Relaxed surfaces of Zr3Ge (P42/n)

Miller indices refer to the conventional cell with roughly a = 11.1 Å, c = 5.5 Å. A slab's termination, or an adsorbate's site, needn't be the most stable one. Unless it was free, the lattice is the bulk crystal's, which may come from another functional.

A (110) slab with O added as an adsorbate (32 Ge, 1 O and 96 Zr atoms), relaxed in r2SCAN with the first 64 atoms held:
129
Lattice="10.9503 0 0 0 15.7096 0 0 0 29.0709" pbc="T T F"
Zr 4.192 3.62 6.511
Zr 9.667 3.62 6.511
Zr 1.283 11.475 6.511
Zr 6.758 11.475 6.511
Ge 0.152 5.965 6.622
Ge 5.627 5.965 6.622
Zr 2.886 6.513 6.588
Zr 8.361 6.513 6.588
Ge 5.323 13.819 6.622
Ge 10.798 13.819 6.622
Zr 2.589 14.367 6.588
Zr 8.064 14.367 6.588
Zr 0.107 0.884 6.844
Zr 5.582 0.884 6.844
Zr 5.369 8.739 6.844
Zr 10.844 8.739 6.844
Ge 2.868 1.309 7.263
Ge 8.343 1.309 7.263
Ge 2.607 9.164 7.263
Ge 8.082 9.164 7.263
Zr 1.52 3.8 7.89
Zr 6.995 3.8 7.89
Zr 3.955 11.655 7.89
Zr 9.43 11.655 7.89
Zr 1.342 7.1 9.08
Zr 6.817 7.1 9.08
Zr 4.133 14.955 9.08
Zr 9.608 14.955 9.08
Zr 4.212 5.377 9.176
Zr 9.688 5.377 9.176
Zr 1.263 13.232 9.176
Zr 6.738 13.232 9.176
Zr 4.279 2.462 9.523
Zr 9.754 2.462 9.523
Zr 1.196 10.316 9.523
Zr 6.672 10.316 9.523
Zr 1.421 0.797 9.623
Zr 6.897 0.797 9.623
Zr 4.054 8.652 9.623
Zr 9.529 8.652 9.623
Zr 1.511 4.131 10.865
Zr 6.987 4.131 10.865
Zr 3.964 11.986 10.865
Zr 9.439 11.986 10.865
Ge 2.901 6.591 11.349
Ge 8.376 6.591 11.349
Ge 2.574 14.446 11.349
Ge 8.05 14.446 11.349
Ge 0.203 1.931 11.996
Ge 5.678 1.931 11.996
Zr 0.12 6.98 11.988
Zr 5.595 6.98 11.988
Ge 5.272 9.786 11.996
Ge 10.747 9.786 11.996
Zr 5.355 14.835 11.988
Zr 10.83 14.835 11.988
Zr 2.891 1.318 12.411
Zr 8.367 1.318 12.411
Zr 4.151 4.209 12.448
Zr 9.626 4.209 12.448
Zr 2.584 9.173 12.411
Zr 8.059 9.173 12.411
Zr 1.324 12.064 12.448
Zr 6.799 12.064 12.448
Zr 1.334 3.645 14.13
Zr 6.793 3.641 14.13
Zr 4.153 11.501 14.122
Zr 9.625 11.5 14.119
Zr 2.577 6.533 14.16
Zr 8.05 6.531 14.157
Zr 2.896 14.396 14.162
Zr 8.371 14.391 14.159
Zr 5.36 0.88 14.588
Zr 10.838 0.872 14.577
Ge 5.262 5.914 14.578
Ge 10.74 5.924 14.566
Zr 0.117 8.726 14.581
Zr 5.592 8.721 14.58
Ge 0.208 13.777 14.574
Ge 5.683 13.781 14.574
Ge 2.588 1.271 15.228
Ge 8.052 1.269 15.228
Ge 2.9 9.116 15.22
Ge 8.371 9.116 15.213
Zr 9.441 3.722 15.702
Zr 1.514 11.576 15.7
Zr 6.985 11.575 15.698
Zr 3.974 3.728 15.759
Zr 4.032 7.032 16.945
Zr 9.507 7.05 16.943
Zr 1.435 14.912 16.943
Zr 6.91 14.913 16.941
Zr 1.177 5.403 17.034
Zr 6.664 5.399 17.049
Zr 4.281 13.244 17.042
Zr 9.762 13.227 17.038
Zr 1.278 2.474 17.397
Zr 6.789 2.499 17.441
Zr 4.205 10.324 17.401
Zr 9.666 10.319 17.399
Zr 9.625 0.742 17.471
Zr 4.162 0.761 17.499
Zr 1.342 8.624 17.485
Zr 6.814 8.606 17.476
Zr 9.506 4.055 18.624
Zr 1.532 11.897 18.678
Zr 7.005 11.9 18.671
Zr 3.975 4.11 18.903
Ge 8.054 6.529 19.307
Ge 2.515 6.598 19.278
Ge 2.88 14.403 19.295
Ge 8.359 14.357 19.293
Zr 10.79 6.971 19.72
Zr 0.123 14.802 19.706
Zr 5.593 14.797 19.724
Zr 5.323 6.986 19.76
Ge 10.822 1.859 19.918
Ge 0.136 9.732 19.942
Ge 5.616 9.771 19.941
Zr 2.629 1.347 19.989
Zr 8.118 1.25 19.989
Ge 5.388 1.842 19.988
Zr 2.881 9.218 20.012
Zr 8.34 9.187 20
Zr 1.242 4.237 20.051
Zr 4.191 12.109 20.067
Zr 9.676 12.077 20.064
Zr 6.825 4.215 20.211
O 5.077 5.127 20.557

A (110) slab (32 Ge and 96 Zr atoms), relaxed in HSE06+D4 with the first 64 atoms held:
128
Lattice="10.9503 0 0 0 15.7096 0 0 0 29.0709" pbc="T T F"
Zr 4.192 3.62 6.511
Zr 9.667 3.62 6.511
Zr 1.283 11.475 6.511
Zr 6.758 11.475 6.511
Ge 0.152 5.965 6.622
Ge 5.627 5.965 6.622
Zr 2.886 6.513 6.588
Zr 8.361 6.513 6.588
Ge 5.323 13.819 6.622
Ge 10.798 13.819 6.622
Zr 2.589 14.367 6.588
Zr 8.064 14.367 6.588
Zr 0.107 0.884 6.844
Zr 5.582 0.884 6.844
Zr 5.369 8.739 6.844
Zr 10.844 8.739 6.844
Ge 2.868 1.309 7.263
Ge 8.343 1.309 7.263
Ge 2.607 9.164 7.263
Ge 8.082 9.164 7.263
Zr 1.52 3.8 7.89
Zr 6.995 3.8 7.89
Zr 3.955 11.655 7.89
Zr 9.43 11.655 7.89
Zr 1.342 7.1 9.08
Zr 6.817 7.1 9.08
Zr 4.133 14.955 9.08
Zr 9.608 14.955 9.08
Zr 4.212 5.377 9.176
Zr 9.688 5.377 9.176
Zr 1.263 13.232 9.176
Zr 6.738 13.232 9.176
Zr 4.279 2.462 9.523
Zr 9.754 2.462 9.523
Zr 1.196 10.316 9.523
Zr 6.672 10.316 9.523
Zr 1.421 0.797 9.623
Zr 6.897 0.797 9.623
Zr 4.054 8.652 9.623
Zr 9.529 8.652 9.623
Zr 1.511 4.131 10.865
Zr 6.987 4.131 10.865
Zr 3.964 11.986 10.865
Zr 9.439 11.986 10.865
Ge 2.901 6.591 11.349
Ge 8.376 6.591 11.349
Ge 2.574 14.446 11.349
Ge 8.05 14.446 11.349
Ge 0.203 1.931 11.996
Ge 5.678 1.931 11.996
Zr 0.12 6.98 11.988
Zr 5.595 6.98 11.988
Ge 5.272 9.786 11.996
Ge 10.747 9.786 11.996
Zr 5.355 14.835 11.988
Zr 10.83 14.835 11.988
Zr 2.891 1.318 12.411
Zr 8.367 1.318 12.411
Zr 4.151 4.209 12.448
Zr 9.626 4.209 12.448
Zr 2.584 9.173 12.411
Zr 8.059 9.173 12.411
Zr 1.324 12.064 12.448
Zr 6.799 12.064 12.448
Zr 1.321 3.641 14.104
Zr 6.796 3.641 14.104
Zr 2.577 6.526 14.142
Zr 8.053 6.526 14.142
Zr 4.154 11.496 14.104
Zr 9.629 11.496 14.104
Zr 2.898 14.381 14.142
Zr 8.373 14.381 14.142
Ge 5.264 5.914 14.55
Ge 10.739 5.914 14.55
Ge 0.211 13.769 14.55
Ge 5.686 13.769 14.55
Zr 5.372 0.855 14.558
Zr 10.847 0.855 14.558
Zr 0.103 8.71 14.558
Zr 5.578 8.71 14.558
Ge 2.588 1.25 15.195
Ge 8.063 1.25 15.195
Ge 2.887 9.105 15.195
Ge 8.362 9.105 15.195
Zr 3.962 3.715 15.652
Zr 9.437 3.715 15.652
Zr 1.513 11.57 15.652
Zr 6.988 11.57 15.652
Zr 4.058 7.074 16.911
Zr 9.533 7.074 16.911
Zr 1.417 14.929 16.911
Zr 6.892 14.929 16.911
Zr 1.18 5.372 17.011
Zr 6.655 5.372 17.011
Zr 4.295 13.227 17.011
Zr 9.77 13.227 17.011
Zr 4.148 0.728 17.443
Zr 9.623 0.728 17.443
Zr 1.311 2.47 17.361
Zr 6.786 2.47 17.361
Zr 1.327 8.582 17.443
Zr 6.802 8.582 17.443
Zr 4.164 10.324 17.361
Zr 9.64 10.324 17.361
Zr 3.967 4.043 18.621
Zr 9.442 4.043 18.621
Zr 1.508 11.898 18.621
Zr 6.983 11.898 18.621
Ge 2.607 6.529 19.245
Ge 8.082 6.529 19.245
Ge 2.868 14.384 19.245
Ge 8.343 14.384 19.245
Zr 5.373 6.968 19.67
Zr 10.848 6.968 19.67
Zr 0.102 14.823 19.67
Zr 5.577 14.823 19.67
Zr 2.602 1.317 19.927
Zr 8.077 1.317 19.927
Ge 5.339 1.885 19.884
Ge 10.814 1.885 19.884
Zr 2.873 9.172 19.927
Zr 8.348 9.172 19.927
Ge 0.137 9.74 19.884
Ge 5.612 9.74 19.884
Zr 1.297 4.222 20.003
Zr 6.772 4.222 20.003
Zr 4.178 12.077 20.003
Zr 9.653 12.077 20.003

A (110) slab with O added as an adsorbate (32 Ge, 1 O and 96 Zr atoms), relaxed in HSE06+D4 with the first 64 atoms held:
129
Lattice="10.9503 0 0 0 15.7096 0 0 0 29.0709" pbc="T T F"
Zr 4.192 3.62 6.511
Zr 9.667 3.62 6.511
Zr 1.283 11.475 6.511
Zr 6.758 11.475 6.511
Ge 0.152 5.965 6.622
Ge 5.627 5.965 6.622
Zr 2.886 6.513 6.588
Zr 8.361 6.513 6.588
Ge 5.323 13.819 6.622
Ge 10.798 13.819 6.622
Zr 2.589 14.367 6.588
Zr 8.064 14.367 6.588
Zr 0.107 0.884 6.844
Zr 5.582 0.884 6.844
Zr 5.369 8.739 6.844
Zr 10.844 8.739 6.844
Ge 2.868 1.309 7.263
Ge 8.343 1.309 7.263
Ge 2.607 9.164 7.263
Ge 8.082 9.164 7.263
Zr 1.52 3.8 7.89
Zr 6.995 3.8 7.89
Zr 3.955 11.655 7.89
Zr 9.43 11.655 7.89
Zr 1.342 7.1 9.08
Zr 6.817 7.1 9.08
Zr 4.133 14.955 9.08
Zr 9.608 14.955 9.08
Zr 4.212 5.377 9.176
Zr 9.688 5.377 9.176
Zr 1.263 13.232 9.176
Zr 6.738 13.232 9.176
Zr 4.279 2.462 9.523
Zr 9.754 2.462 9.523
Zr 1.196 10.316 9.523
Zr 6.672 10.316 9.523
Zr 1.421 0.797 9.623
Zr 6.897 0.797 9.623
Zr 4.054 8.652 9.623
Zr 9.529 8.652 9.623
Zr 1.511 4.131 10.865
Zr 6.987 4.131 10.865
Zr 3.964 11.986 10.865
Zr 9.439 11.986 10.865
Ge 2.901 6.591 11.349
Ge 8.376 6.591 11.349
Ge 2.574 14.446 11.349
Ge 8.05 14.446 11.349
Ge 0.203 1.931 11.996
Ge 5.678 1.931 11.996
Zr 0.12 6.98 11.988
Zr 5.595 6.98 11.988
Ge 5.272 9.786 11.996
Ge 10.747 9.786 11.996
Zr 5.355 14.835 11.988
Zr 10.83 14.835 11.988
Zr 2.891 1.318 12.411
Zr 8.367 1.318 12.411
Zr 4.151 4.209 12.448
Zr 9.626 4.209 12.448
Zr 2.584 9.173 12.411
Zr 8.059 9.173 12.411
Zr 1.324 12.064 12.448
Zr 6.799 12.064 12.448
Zr 1.328 3.634 14.115
Zr 6.789 3.634 14.106
Zr 2.569 6.517 14.136
Zr 8.044 6.517 14.135
Zr 4.162 11.493 14.106
Zr 9.629 11.49 14.098
Zr 2.905 14.381 14.141
Zr 8.377 14.377 14.139
Zr 10.856 0.843 14.546
Ge 5.252 5.898 14.547
Ge 10.731 5.912 14.538
Ge 0.219 13.759 14.545
Ge 5.695 13.769 14.548
Zr 5.376 0.855 14.558
Zr 0.101 8.702 14.552
Zr 5.577 8.695 14.551
Ge 2.604 1.253 15.195
Ge 8.067 1.256 15.193
Ge 2.886 9.097 15.187
Ge 8.359 9.099 15.18
Zr 9.433 3.713 15.644
Zr 1.524 11.562 15.645
Zr 6.989 11.558 15.642
Zr 3.965 3.717 15.696
Zr 4.033 7.039 16.894
Zr 9.511 7.06 16.896
Zr 1.44 14.922 16.893
Zr 6.914 14.935 16.896
Zr 1.153 5.387 16.991
Zr 6.657 5.385 16.984
Zr 4.314 13.221 17.005
Zr 9.795 13.203 16.996
Zr 4.176 0.74 17.447
Zr 9.646 0.717 17.412
Zr 1.33 2.457 17.357
Zr 6.845 2.487 17.399
Zr 1.329 8.601 17.434
Zr 6.8 8.573 17.421
Zr 4.149 10.308 17.362
Zr 9.607 10.307 17.361
Zr 9.526 4.049 18.56
Zr 1.526 11.877 18.609
Zr 6.99 11.889 18.601
Zr 3.979 4.094 18.835
Ge 8.049 6.513 19.228
Ge 2.513 6.584 19.201
Ge 8.369 14.334 19.215
Ge 2.889 14.384 19.218
Zr 0.125 14.794 19.633
Zr 5.323 6.979 19.693
Zr 10.79 6.957 19.654
Zr 5.599 14.788 19.655
Ge 10.833 1.849 19.833
Zr 8.125 1.217 19.919
Zr 2.637 1.318 19.93
Ge 5.401 1.83 19.9
Zr 8.323 9.157 19.937
Ge 0.115 9.716 19.855
Ge 5.596 9.757 19.854
Zr 1.252 4.217 19.975
Zr 2.868 9.193 19.955
Zr 4.183 12.09 20.003
Zr 9.669 12.06 19.996
Zr 6.82 4.202 20.122
O 5.078 5.108 20.442
